Relaxed structures from a DFT study of Mg on Ga's site at the threading edge (a-type) dislocation in GaN (P63mc)

They can include metastable forms and reference structures, such as a clean host or a free molecule. Learned potentials proposed many of the starting structures, and made any amorphous part.

The defect in the dipole's cell (Ga339MgN340, net moment 1 μB), relaxed in r2SCAN:
680
Lattice="27.1054 0 -0.0001 1.511 27.6512 -0.0001 0 0 10.3674" pbc="T T T"
Ga 4.122 4.735 -0.001
Ga 7.866 4.753 -0.001
Ga 17.973 9.804 0.002
Ga 21.074 9.769 0.002
Ga 24.167 9.848 0.002
Ga 14.91 9.944 0.001
Ga 27.196 10.045 0.001
Ga 11.895 10.132 0
Ga 19.518 12.538 0.004
Ga 22.581 12.56 0.004
Ga 16.496 12.691 0.002
Ga 25.59 12.763 0.001
Ga 13.5 12.896 0.001
Ga 1.446 13.057 -0.001
Ga 10.527 13.126 0
Ga 21.038 15.25 0
Ga 18.052 15.419 0.001
Ga 24.02 15.463 0
Ga 15.076 15.663 0.002
Ga 26.983 15.765 0.002
Ga 12.08 15.865 0.002
Ga 2.896 15.974 0.002
Ga 9.047 16.016 0.002
Ga 5.969 16.057 0.001
Ga 16.724 18.413 0.005
Ga 25.337 18.474 0.006
Ga 13.698 18.607 0.002
Ga 1.273 18.685 0.003
Ga 10.623 18.749 0.002
Ga 4.378 18.797 0.002
Ga 7.507 18.817 0.001
Ga 9.117 21.544 -0.001
N 17.977 9.814 1.947
N 21.078 9.777 1.946
N 24.171 9.857 1.945
N 14.906 9.957 1.948
N 11.878 10.148 1.945
N 27.211 10.056 1.943
N 3.035 10.379 1.924
N 8.943 10.421 1.924
N 5.988 10.653 1.9
N 19.525 12.554 1.939
N 22.574 12.575 1.938
N 16.505 12.707 1.943
N 25.58 12.777 1.941
N 13.51 12.919 1.946
N 1.434 13.07 1.938
N 10.534 13.139 1.939
N 4.437 13.296 1.93
N 7.526 13.317 1.93
N 21.037 15.273 1.922
N 18.053 15.429 1.935
N 24.016 15.473 1.934
N 15.087 15.687 1.946
N 26.97 15.785 1.943
N 12.09 15.883 1.944
N 2.884 15.993 1.94
N 9.058 16.034 1.941
N 5.969 16.071 1.94
N 19.595 18.089 1.913
N 22.464 18.109 1.913
N 16.705 18.44 1.946
N 25.352 18.497 1.945
N 13.69 18.623 1.946
N 1.279 18.697 1.944
N 4.381 18.803 1.945
N 7.51 18.822 1.946
N 10.625 18.759 1.946
N 18.65 21.141 1.947
N 23.407 21.163 1.946
N 15.504 21.302 1.947
N 26.568 21.344 1.947
N 19.521 1.531 1.961
N 16.189 1.59 1.964
N 22.861 1.577 1.964
N 12.816 1.748 1.963
N 26.253 1.727 1.962
N 2.562 1.912 1.965
N 9.421 1.927 1.966
N 5.995 2.089 1.972
N 17.881 4.279 1.958
N 21.165 4.264 1.958
N 24.475 4.337 1.959
N 14.584 4.374 1.96
N 0.732 4.496 1.962
N 11.241 4.538 1.963
N 4.169 4.709 1.97
N 7.817 4.729 1.971
N 19.524 7.008 1.953
N 22.734 7.03 1.953
N 16.322 7.075 1.954
N 25.957 7.145 1.954
N 13.12 7.216 1.955
N 2.094 7.363 1.952
N 9.892 7.416 1.953
N 5.212 7.798 1.95
N 6.781 7.809 1.951
N 12.32 21.448 1.952
N 2.675 21.484 1.951
N 9.115 21.538 1.952
N 5.898 21.552 1.952
N 17.517 23.874 1.973
N 24.554 23.889 1.972
N 14.134 24.062 1.961
N 27.958 24.081 1.96
N 4.2 24.224 1.959
N 10.807 24.212 1.959
N 7.507 24.269 1.959
N 19.349 26.46 1.971
N 22.716 26.46 1.971
N 15.937 26.636 1.963
N 26.144 26.636 1.963
N 2.445 26.815 1.962
N 12.552 26.816 1.962
N 5.832 26.969 1.964
N 9.179 26.969 1.964
N 21.031 23.625 2.069
Ga 17.851 0.668 2.587
Ga 21.192 0.667 2.587
Ga 14.472 0.826 2.59
Ga 24.585 0.823 2.59
Ga 0.889 1.001 2.591
Ga 11.085 1.005 2.591
Ga 4.308 1.172 2.589
Ga 7.68 1.174 2.589
Ga 16.216 3.436 2.59
Ga 19.52 3.376 2.589
Ga 22.831 3.42 2.59
Ga 12.88 3.588 2.59
Ga 26.186 3.564 2.591
Ga 2.484 3.751 2.595
Ga 9.498 3.77 2.595
Ga 5.995 3.968 2.595
Ga 17.908 6.119 2.591
Ga 21.135 6.103 2.591
Ga 14.684 6.216 2.591
Ga 24.375 6.175 2.591
Ga 0.53 6.331 2.59
Ga 11.448 6.378 2.59
Ga 3.819 6.532 2.591
Ga 8.175 6.554 2.592
Ga 19.519 8.843 2.595
Ga 16.4 8.913 2.595
Ga 22.651 8.864 2.595
Ga 25.759 8.978 2.596
Ga 13.323 9.058 2.595
Ga 1.701 9.187 2.596
Ga 10.291 9.248 2.596
Ga 4.611 9.554 2.589
Ga 7.378 9.572 2.588
Ga 17.977 11.642 2.596
Ga 21.058 11.6 2.596
Ga 24.134 11.684 2.596
Ga 14.944 11.798 2.595
Ga 27.153 11.896 2.593
Ga 11.946 11.999 2.592
Ga 3.008 12.199 2.592
Ga 8.973 12.242 2.591
Ga 5.988 12.408 2.591
Ga 19.508 14.362 2.596
Ga 22.579 14.383 2.596
Ga 16.497 14.536 2.594
Ga 25.584 14.605 2.592
Ga 13.524 14.766 2.592
Ga 1.438 14.9 2.593
Ga 10.53 14.971 2.592
Ga 4.446 15.1 2.594
Ga 7.507 15.121 2.593
Ga 21.036 17.044 2.592
Ga 18.049 17.236 2.593
Ga 24.021 17.278 2.593
Ga 15.13 17.533 2.594
Ga 26.937 17.621 2.594
Ga 12.116 17.721 2.592
Ga 2.86 17.816 2.593
Ga 5.952 17.893 2.592
Ga 9.053 17.858 2.592
Ga 19.828 19.848 2.576
Ga 22.23 19.868 2.575
Ga 16.981 20.27 2.588
Ga 25.083 20.321 2.588
Ga 13.862 20.457 2.586
Ga 28.219 20.522 2.587
Ga 4.306 20.631 2.588
Ga 10.693 20.59 2.588
Ga 7.504 20.652 2.589
Ga 19.2 22.944 2.604
Ga 22.865 22.962 2.604
Ga 15.767 23.13 2.585
Ga 26.312 23.167 2.585
Ga 2.562 23.315 2.587
Ga 12.433 23.283 2.587
Ga 5.865 23.386 2.588
Ga 9.144 23.374 2.588
Ga 21.031 25.524 2.592
Ga 17.604 25.717 2.582
Ga 24.467 25.729 2.582
Ga 14.206 25.899 2.588
Ga 27.885 25.915 2.588
Ga 4.168 26.065 2.588
Ga 7.506 26.113 2.588
Ga 10.837 26.054 2.588
N 17.912 6.128 4.545
N 21.129 6.114 4.545
N 14.709 6.218 4.544
N 24.35 6.183 4.543
N 0.449 6.325 4.54
N 11.533 6.366 4.541
N 3.562 6.492 4.52
N 8.437 6.512 4.521
N 19.516 8.842 4.539
N 16.403 8.906 4.539
N 22.644 8.863 4.538
N 13.341 9.043 4.537
N 25.743 8.97 4.536
N 1.663 9.168 4.531
N 10.333 9.225 4.532
N 4.539 9.54 4.501
N 7.453 9.557 4.501
N 17.968 11.631 4.535
N 21.057 11.594 4.535
N 24.141 11.673 4.534
N 14.938 11.783 4.536
N 27.158 11.882 4.533
N 11.942 11.979 4.536
N 3.004 12.194 4.523
N 8.979 12.236 4.524
N 5.989 12.373 4.511
N 19.5 14.348 4.527
N 22.588 14.369 4.526
N 16.494 14.527 4.532
N 25.59 14.597 4.531
N 13.517 14.747 4.537
N 1.444 14.89 4.531
N 10.523 14.959 4.533
N 4.453 15.084 4.528
N 7.5 15.105 4.528
N 21.038 17.014 4.505
N 18.085 17.245 4.52
N 23.989 17.289 4.519
N 15.149 17.517 4.539
N 26.92 17.611 4.536
N 12.121 17.709 4.539
N 2.855 17.806 4.536
N 9.049 17.848 4.537
N 5.949 17.886 4.536
N 20.24 19.86 4.524
N 21.82 19.872 4.523
N 17.133 20.249 4.543
N 24.935 20.303 4.542
N 13.905 20.45 4.546
N 28.177 20.52 4.545
N 4.294 20.634 4.544
N 10.703 20.589 4.545
N 7.502 20.655 4.544
N 5.863 23.4 4.549
N 9.144 23.386 4.55
N 17.844 0.703 4.556
N 21.198 0.703 4.556
N 14.469 0.853 4.554
N 24.588 0.855 4.554
N 0.889 1.031 4.555
N 11.084 1.03 4.556
N 4.314 1.206 4.56
N 7.675 1.205 4.56
N 19.519 3.398 4.551
N 22.831 3.445 4.551
N 16.216 3.457 4.551
N 12.887 3.605 4.552
N 26.179 3.587 4.551
N 2.471 3.767 4.559
N 9.512 3.782 4.559
N 5.996 4.028 4.572
N 19.194 22.941 4.586
N 22.873 22.961 4.585
N 15.775 23.129 4.555
N 26.306 23.17 4.553
N 2.559 23.33 4.55
N 12.435 23.293 4.551
N 21.032 25.589 4.582
N 17.6 25.744 4.553
N 24.472 25.761 4.552
N 14.205 25.921 4.554
N 27.886 25.942 4.553
N 4.171 26.092 4.554
N 7.505 26.134 4.553
N 10.832 26.078 4.554
Ga 4.885 7.715 5.085
Ga 7.111 7.731 5.086
Ga 16.189 1.613 5.181
Ga 19.521 1.552 5.182
Ga 22.86 1.603 5.181
Ga 12.82 1.77 5.181
Ga 26.248 1.754 5.181
Ga 2.556 1.935 5.181
Ga 9.427 1.947 5.181
Ga 5.995 2.122 5.178
Ga 17.882 4.29 5.18
Ga 21.162 4.278 5.18
Ga 14.592 4.385 5.179
Ga 24.466 4.353 5.179
Ga 0.711 4.509 5.176
Ga 11.263 4.546 5.176
Ga 4.122 4.735 5.183
Ga 7.867 4.753 5.183
Ga 19.522 7.01 5.182
Ga 22.72 7.033 5.181
Ga 16.334 7.074 5.181
Ga 25.912 7.145 5.179
Ga 13.166 7.21 5.178
Ga 1.947 7.352 5.179
Ga 10.042 7.402 5.179
Ga 17.973 9.804 5.186
Ga 21.074 9.769 5.186
Ga 24.166 9.848 5.186
Ga 14.91 9.944 5.184
Ga 27.196 10.045 5.185
Ga 11.895 10.132 5.184
Ga 3.013 10.376 5.179
Ga 8.969 10.417 5.179
Ga 5.99 10.576 5.167
Ga 19.518 12.538 5.189
Ga 22.581 12.56 5.189
Ga 16.495 12.692 5.186
Ga 25.59 12.764 5.185
Ga 13.501 12.897 5.184
Ga 1.445 13.058 5.183
Ga 10.527 13.126 5.183
Ga 4.452 13.267 5.182
Ga 7.515 13.288 5.182
Ga 21.038 15.248 5.193
Ga 18.051 15.418 5.189
Ga 24.021 15.462 5.189
Ga 15.078 15.665 5.186
Ga 26.982 15.768 5.186
Ga 12.08 15.865 5.186
Ga 2.896 15.975 5.186
Ga 9.047 16.017 5.185
Ga 5.969 16.058 5.185
Ga 19.642 18.082 5.201
Ga 22.421 18.1 5.201
Ga 16.729 18.419 5.192
Ga 25.331 18.48 5.192
Ga 13.7 18.608 5.187
Ga 1.271 18.686 5.188
Ga 10.624 18.749 5.186
Ga 4.377 18.798 5.185
Ga 7.507 18.817 5.185
Ga 18.823 21.137 5.198
Ga 23.237 21.161 5.198
Ga 15.569 21.294 5.184
Ga 26.506 21.341 5.184
Ga 2.655 21.492 5.182
Ga 9.118 21.544 5.182
Ga 12.338 21.451 5.182
Ga 5.892 21.56 5.182
Ga 21.032 23.715 5.214
Ga 17.517 23.908 5.187
Ga 24.554 23.927 5.188
Ga 14.14 24.081 5.182
Ga 27.952 24.105 5.182
Ga 4.199 24.245 5.181
Ga 10.807 24.229 5.181
Ga 7.506 24.286 5.181
Ga 19.345 26.498 5.185
Ga 22.72 26.5 5.185
Ga 15.941 26.664 5.183
Ga 26.139 26.668 5.183
Ga 2.443 26.844 5.182
Ga 12.553 26.84 5.182
Ga 5.835 26.995 5.181
Ga 9.176 26.993 5.181
N 19.521 1.531 7.147
N 16.187 1.593 7.146
N 22.863 1.579 7.146
N 12.814 1.75 7.146
N 26.255 1.73 7.146
N 2.562 1.912 7.148
N 9.42 1.928 7.149
N 17.881 4.279 7.142
N 21.165 4.265 7.142
N 24.476 4.338 7.143
N 14.583 4.375 7.143
N 0.733 4.497 7.146
N 11.24 4.538 7.146
N 19.524 7.009 7.137
N 22.734 7.031 7.137
N 16.322 7.075 7.138
N 25.957 7.146 7.137
N 13.119 7.216 7.139
N 2.094 7.363 7.135
N 9.892 7.416 7.136
N 5.212 7.798 7.134
N 6.781 7.809 7.135
N 17.977 9.816 7.131
N 21.078 9.779 7.13
N 24.171 9.859 7.129
N 14.906 9.957 7.131
N 11.878 10.148 7.129
N 27.211 10.056 7.127
N 3.035 10.378 7.107
N 8.943 10.421 7.108
N 5.988 10.652 7.084
N 19.526 12.56 7.123
N 22.573 12.581 7.123
N 16.504 12.706 7.127
N 25.581 12.777 7.124
N 13.509 12.918 7.129
N 1.435 13.069 7.121
N 10.533 13.138 7.122
N 4.438 13.296 7.113
N 7.527 13.317 7.114
N 21.037 15.292 7.111
N 18.048 15.43 7.121
N 24.021 15.473 7.12
N 15.084 15.685 7.129
N 26.973 15.783 7.126
N 12.088 15.882 7.127
N 2.886 15.992 7.124
N 9.058 16.034 7.124
N 5.97 16.071 7.124
N 19.575 18.112 7.105
N 22.485 18.13 7.104
N 16.692 18.437 7.128
N 25.365 18.495 7.126
N 13.684 18.622 7.129
N 1.285 18.696 7.128
N 4.383 18.803 7.129
N 7.51 18.822 7.129
N 10.623 18.759 7.129
N 18.584 21.14 7.114
N 23.469 21.162 7.114
N 15.489 21.299 7.134
N 26.582 21.341 7.134
N 12.314 21.449 7.135
N 2.68 21.484 7.134
N 9.113 21.538 7.136
N 5.899 21.552 7.135
N 17.49 23.891 7.145
N 24.581 23.906 7.144
N 14.127 24.065 7.141
N 27.965 24.084 7.141
N 4.202 24.225 7.142
N 10.805 24.213 7.142
N 7.507 24.27 7.142
N 19.336 26.467 7.149
N 22.728 26.467 7.149
N 15.933 26.641 7.147
N 26.149 26.64 7.146
N 2.447 26.816 7.145
N 12.55 26.817 7.145
N 5.832 26.97 7.148
N 9.179 26.97 7.148
N 5.995 2.089 7.155
N 4.169 4.71 7.154
N 7.817 4.729 7.155
N 21.031 23.64 7.195
Ga 19.911 19.94 7.696
Ga 22.146 19.957 7.695
Ga 17.846 0.673 7.779
Ga 21.196 0.672 7.779
Ga 14.47 0.829 7.775
Ga 24.587 0.826 7.775
Ga 0.89 1.002 7.775
Ga 11.084 1.006 7.775
Ga 4.309 1.173 7.773
Ga 7.68 1.175 7.773
Ga 16.215 3.438 7.775
Ga 19.52 3.377 7.775
Ga 22.832 3.422 7.775
Ga 12.88 3.589 7.774
Ga 26.187 3.566 7.775
Ga 2.484 3.752 7.779
Ga 9.498 3.77 7.778
Ga 5.995 3.968 7.779
Ga 17.908 6.12 7.776
Ga 21.135 6.104 7.775
Ga 14.684 6.217 7.775
Ga 24.375 6.176 7.775
Ga 0.53 6.332 7.774
Ga 11.448 6.378 7.774
Ga 3.819 6.532 7.775
Ga 8.175 6.554 7.776
Ga 19.519 8.845 7.779
Ga 16.4 8.914 7.779
Ga 22.65 8.865 7.779
Ga 25.759 8.979 7.779
Ga 13.323 9.058 7.779
Ga 1.702 9.187 7.78
Ga 10.291 9.247 7.78
Ga 4.611 9.554 7.772
Ga 7.378 9.571 7.772
Ga 17.978 11.645 7.779
Ga 21.058 11.604 7.779
Ga 24.133 11.687 7.779
Ga 14.944 11.798 7.778
Ga 27.153 11.896 7.776
Ga 11.945 11.998 7.776
Ga 3.009 12.198 7.775
Ga 8.973 12.242 7.775
Ga 5.988 12.408 7.775
Ga 19.51 14.372 7.779
Ga 22.577 14.393 7.778
Ga 16.497 14.537 7.777
Ga 25.585 14.605 7.776
Ga 13.522 14.765 7.776
Ga 1.44 14.898 7.776
Ga 10.529 14.97 7.776
Ga 4.447 15.099 7.777
Ga 7.507 15.121 7.777
Ga 21.036 17.085 7.766
Ga 18.052 17.247 7.776
Ga 24.019 17.289 7.776
Ga 15.126 17.53 7.777
Ga 26.942 17.618 7.777
Ga 12.113 17.719 7.776
Ga 2.863 17.814 7.777
Ga 5.953 17.892 7.776
Ga 9.052 17.857 7.776
Ga 16.975 20.262 7.777
Ga 25.089 20.313 7.778
Ga 1.121 20.521 7.771
Ga 13.855 20.456 7.77
Ga 4.309 20.631 7.772
Ga 10.69 20.59 7.772
Ga 7.504 20.652 7.773
Ga 19.119 22.919 7.795
Ga 22.945 22.938 7.795
Ga 15.751 23.127 7.771
Ga 26.328 23.164 7.771
Ga 2.566 23.315 7.77
Ga 12.429 23.283 7.77
Ga 5.866 23.387 7.771
Ga 9.143 23.374 7.771
Ga 21.032 25.567 7.797
Ga 17.595 25.724 7.779
Ga 24.476 25.737 7.779
Ga 14.203 25.9 7.773
Ga 27.888 25.916 7.773
Ga 4.169 26.065 7.772
Ga 7.506 26.114 7.772
Ga 10.836 26.055 7.772
N 17.833 0.718 9.743
N 21.209 0.719 9.743
N 14.466 0.855 9.738
N 24.59 0.857 9.738
N 0.89 1.032 9.739
N 11.082 1.031 9.739
N 4.314 1.206 9.743
N 7.675 1.206 9.744
N 19.519 3.401 9.735
N 22.834 3.45 9.735
N 16.212 3.462 9.735
N 12.886 3.606 9.736
N 26.18 3.587 9.735
N 2.472 3.768 9.742
N 9.511 3.782 9.743
N 17.911 6.129 9.729
N 21.129 6.115 9.729
N 14.708 6.22 9.727
N 24.351 6.185 9.727
N 0.45 6.325 9.723
N 11.533 6.367 9.724
N 3.563 6.492 9.704
N 8.437 6.512 9.705
N 19.516 8.842 9.723
N 16.402 8.906 9.722
N 22.645 8.863 9.722
N 13.34 9.044 9.721
N 25.743 8.97 9.719
N 1.663 9.168 9.715
N 10.333 9.225 9.716
N 4.54 9.54 9.684
N 7.453 9.557 9.685
N 17.968 11.63 9.718
N 21.057 11.593 9.718
N 24.141 11.673 9.717
N 14.938 11.783 9.72
N 27.158 11.882 9.717
N 11.942 11.979 9.72
N 3.005 12.193 9.707
N 8.979 12.236 9.707
N 5.989 12.372 9.695
N 19.5 14.346 9.71
N 22.589 14.368 9.709
N 16.493 14.526 9.717
N 25.59 14.596 9.715
N 13.516 14.745 9.721
N 1.446 14.888 9.715
N 10.523 14.959 9.717
N 4.454 15.083 9.712
N 7.5 15.104 9.712
N 21.038 17.012 9.684
N 18.084 17.244 9.707
N 23.99 17.287 9.707
N 15.144 17.512 9.723
N 26.925 17.605 9.721
N 12.118 17.707 9.723
N 2.858 17.805 9.72
N 9.049 17.848 9.721
N 5.949 17.885 9.72
N 20.242 19.864 9.745
N 21.818 19.876 9.745
N 17.114 20.233 9.737
N 24.954 20.287 9.736
N 13.897 20.448 9.731
N 28.185 20.517 9.73
N 4.296 20.633 9.728
N 10.701 20.589 9.729
N 7.502 20.655 9.728
N 19.078 22.905 9.731
N 22.989 22.928 9.73
N 15.747 23.13 9.739
N 26.332 23.172 9.738
N 2.566 23.33 9.734
N 12.428 23.293 9.735
N 5.865 23.4 9.733
N 9.142 23.386 9.733
N 17.597 25.744 9.745
N 21.032 25.672 9.729
N 24.475 25.761 9.744
N 14.201 25.922 9.738
N 27.889 25.943 9.738
N 4.173 26.092 9.738
N 7.505 26.135 9.737
N 10.831 26.079 9.738
N 5.996 4.029 9.755
Ga 4.885 7.715 10.269
Ga 7.111 7.731 10.27
Mg 21.031 23.668 10.325
Ga 16.186 1.617 10.365
Ga 19.521 1.552 10.361
Ga 22.862 1.607 10.365
Ga 12.819 1.77 10.365
Ga 26.249 1.755 10.365
Ga 2.556 1.936 10.365
Ga 9.426 1.948 10.365
Ga 5.995 2.122 10.362
Ga 17.881 4.291 10.363
Ga 21.163 4.278 10.363
Ga 14.59 4.387 10.362
Ga 24.468 4.355 10.363
Ga 0.712 4.509 10.36
Ga 11.262 4.546 10.36
Ga 19.522 7.01 10.365
Ga 22.721 7.033 10.365
Ga 16.333 7.074 10.364
Ga 25.912 7.146 10.363
Ga 13.166 7.211 10.362
Ga 1.947 7.352 10.363
Ga 10.042 7.402 10.363
Ga 3.014 10.376 10.363
Ga 8.969 10.417 10.362
Ga 5.99 10.576 10.351
Ga 4.453 13.267 10.366
Ga 7.515 13.288 10.366
Ga 19.646 18.098 10.353
Ga 22.416 18.116 10.353
Ga 18.817 21.125 10.361
Ga 23.243 21.149 10.361
Ga 15.563 21.293 10.36
Ga 26.511 21.34 10.36
Ga 2.658 21.492 10.365
Ga 12.335 21.451 10.365
Ga 5.893 21.56 10.366
Ga 17.507 23.889 10.363
Ga 24.564 23.909 10.363
Ga 14.131 24.081 10.366
Ga 27.96 24.105 10.366
Ga 4.201 24.246 10.365
Ga 10.804 24.23 10.365
Ga 7.506 24.287 10.365
Ga 19.366 26.498 10.357
Ga 22.699 26.5 10.357
Ga 15.944 26.663 10.365
Ga 26.137 26.667 10.365
Ga 2.443 26.845 10.365
Ga 12.553 26.841 10.365
Ga 5.835 26.995 10.364
Ga 9.175 26.994 10.364
